Relaxed structures: R-3c Al2O3(11-23) on Fm-3m NdN(100)

1 cell of Al2O3(11-23) on 3 of NdN(100), with [01-1-1] along [001]; the film is strained by +1.8% and −3.8% in the plane and +0.8% along its normal. The learned potential PET-MAD placed the film on the substrate, for up to three pairs of terminations. DFT then relaxed up to 6 Å on each side of the interface, with the rest of the substrate held and the rest of the film rigid, and the same atoms of each slab alone.

The interface (32 Al, 27 N, 27 Nd and 48 O atoms), relaxed in r2SCAN+rVV10:
134
Lattice="3.6376 3.6376 0 -7.2753 3.6376 0 0 0 51.84" pbc="T T F"
Nd 0.001 0.001 6.593
Nd -3.636 3.639 6.593
Nd 0.001 3.639 6.593
N -1.821 1.813 6.711
N -5.459 5.45 6.711
N -1.821 5.45 6.711
N -0.001 0.002 9.087
N -3.639 3.64 9.087
N -0.001 3.64 9.087
Nd -1.817 1.819 9.188
Nd -5.455 5.456 9.188
Nd -1.817 5.456 9.188
Nd 0 0 11.849
N -1.819 1.819 11.849
N 1.819 1.819 11.849
Nd -3.638 3.638 11.849
Nd 0 3.638 11.849
N -1.819 5.457 11.849
N 0 0 14.422
Nd -1.819 1.819 14.422
Nd 1.819 1.819 14.422
N -3.638 3.638 14.422
N 0 3.638 14.422
Nd -1.819 5.457 14.422
Nd 0 0 16.994
N -1.819 1.819 16.994
N 1.819 1.819 16.994
Nd -3.638 3.638 16.994
Nd 0 3.638 16.994
N -1.819 5.457 16.994
N 0 0 19.566
Nd -1.819 1.819 19.566
Nd 1.819 1.819 19.566
N -3.638 3.638 19.566
N 0 3.638 19.566
Nd -1.819 5.457 19.566
Nd 0 0 22.138
N -1.819 1.819 22.138
N 1.819 1.819 22.138
Nd -3.638 3.638 22.138
Nd 0 3.638 22.138
N -1.819 5.457 22.138
N -0.041 3.68 24.646
Nd 1.79 1.852 24.696
Nd -1.767 5.414 24.732
Nd -1.853 1.848 24.784
N -7.271 3.635 24.799
N -3.64 3.617 24.807
N 1.733 1.858 27.042
Nd -0.024 0.064 27.144
N -1.864 1.897 27.248
Nd -3.637 3.663 27.303
N -1.932 5.488 27.477
Nd 0.123 3.459 27.682
Al -1.722 5.5 29.295
O -3.87 2.79 29.716
O 1.144 3.985 29.887
O -0.414 1.668 30.021
O -4.97 5.436 30.042
Al -2.196 2.166 30.129
O -1.612 3.97 30.137
Al 2.883 3.528 30.217
O -2.675 6.656 30.252
Al -4.728 3.937 30.961
Al 0.856 2.414 31.083
O -2.246 2.274 32.022
O 2.588 3.357 31.976
Al -1.542 4.117 32.003
O -3.378 4.53 32.071
O -1.239 5.968 32.245
O -6.031 4.571 32.263
O 0.101 3.495 32.398
Al -3.058 6.35 32.372
Al 1.666 4.418 33.088
Al -3.521 3 33.328
O -1.934 3.904 33.968
Al -6.02 4.724 34.118
O -0.603 1.446 34.153
O -3.085 6.48 34.177
O 1.548 2.895 34.377
Al -0.309 3.269 34.395
O 0.411 5.132 34.378
O -4.388 4.067 34.555
Al -2.8 4.978 35.187
Al 2.911 3.557 35.437
O -6.415 4.468 36.069
Al -3.22 1.628 36.228
O -0.3 3.403 36.245
O -1.438 5.641 36.247
O -2.923 3.458 36.474
Al -4.78 3.832 36.493
O -4.06 5.695 36.476
O -1.584 0.992 36.653
Al 0.005 1.904 37.285
Al -1.56 4.12 37.535
O 0.027 5.032 38.166
O 1.367 2.566 38.344
O -4.771 3.966 38.343
Al -4.053 5.829 38.326
O -0.119 0.383 38.572
O -1.255 2.621 38.573
Al 1.663 4.396 38.59
O -2.417 5.193 38.75
Al -4.466 2.467 39.382
Al -6.031 4.683 39.632
O -4.443 5.595 40.264
Al -1.248 2.754 40.424
O -3.104 3.13 40.442
O 1.671 4.53 40.441
O -5.726 3.184 40.671
O -0.952 4.584 40.669
Al -2.808 4.959 40.688
O 0.385 2.116 40.832
Al 2.011 3.045 41.497
Al -3.228 1.635 41.734
O -1.648 2.527 42.395
Al -5.755 3.255 42.481
O 3.347 3.725 42.616
O -2.81 5.086 42.582
Al 0.019 1.931 42.685
O 0.719 3.737 42.719
O -5.426 5.1 42.743
O -4.141 2.638 42.908
Al -2.353 3.462 43.873
Al -4.094 5.541 43.909
O 0.048 2.092 44.535
Al 0.643 3.845 44.561
Al -4.426 2.431 44.734
O -2.523 6.61 44.664
O -1.095 4.315 44.792
O -2.655 1.93 44.903
O -3.806 4.127 44.888
Al -0.055 0.525 45.057
O 2.241 3.126 45.087

The strained slab of R-3c Al2O3(11-23) alone (32 Al and 48 O atoms), relaxed in r2SCAN+rVV10:
80
Lattice="3.6376 3.6376 0 -7.2753 3.6376 0 0 0 28.8" pbc="T T F"
O -3.802 2.907 6.719
Al -1.501 5.507 6.776
O 1.094 4.101 6.906
O -5.028 5.544 6.917
O -0.465 1.714 7.019
Al 2.865 3.601 7.074
Al -2.202 2.189 7.242
O -2.673 6.697 7.153
O -1.605 3.935 7.274
Al 0.795 2.567 7.933
Al -4.738 4.13 7.891
O 2.582 3.392 8.902
O -2.287 2.289 9.086
Al -1.582 4.093 9.12
O -3.412 4.568 9.065
O -6.024 4.586 9.215
O -1.272 5.942 9.184
Al -3.082 6.407 9.333
O 0.085 3.498 9.411
Al 1.663 4.397 10.074
Al -3.579 2.985 10.313
O -1.951 3.911 10.974
O -0.611 1.446 11.138
Al -6.028 4.735 11.08
O -3.09 6.487 11.149
O 1.537 2.899 11.368
Al -0.319 3.273 11.386
O 0.401 5.136 11.369
O -4.399 4.071 11.546
Al -2.81 4.982 12.178
Al 2.9 3.561 12.428
O -6.425 4.473 13.059
Al -3.23 1.632 13.219
O -0.311 3.407 13.236
O -1.448 5.645 13.238
O -2.933 3.462 13.465
Al -4.79 3.836 13.484
O -4.07 5.699 13.467
O -1.594 0.996 13.643
Al -0.006 1.908 14.275
Al -1.571 4.124 14.525
O 0.017 5.036 15.157
O 1.356 2.571 15.336
O -4.782 3.97 15.334
Al -4.063 5.833 15.317
O -0.129 0.387 15.563
O -1.266 2.625 15.564
Al 1.652 4.4 15.581
O -2.427 5.197 15.741
Al -4.477 2.471 16.373
Al -6.042 4.688 16.623
O -4.454 5.599 17.255
Al -1.259 2.759 17.415
O -3.114 3.134 17.433
O 1.66 4.534 17.431
O -5.736 3.188 17.662
O -0.962 4.588 17.66
Al -2.819 4.963 17.679
O 0.375 2.12 17.823
Al 2.001 3.049 18.488
Al -3.238 1.639 18.725
O -1.659 2.531 19.385
Al -5.766 3.259 19.472
O 3.336 3.729 19.607
O -2.821 5.09 19.573
Al 0.008 1.935 19.676
O 0.709 3.741 19.71
O -5.436 5.104 19.734
O -4.151 2.642 19.899
Al -2.363 3.467 20.863
Al -4.105 5.545 20.9
O 0.038 2.096 21.526
Al 0.633 3.849 21.552
Al -4.436 2.435 21.725
O -2.534 6.614 21.655
O -1.105 4.319 21.783
O -2.665 1.934 21.894
O -3.817 4.131 21.879
Al -0.065 0.529 22.048
O 2.231 3.131 22.078
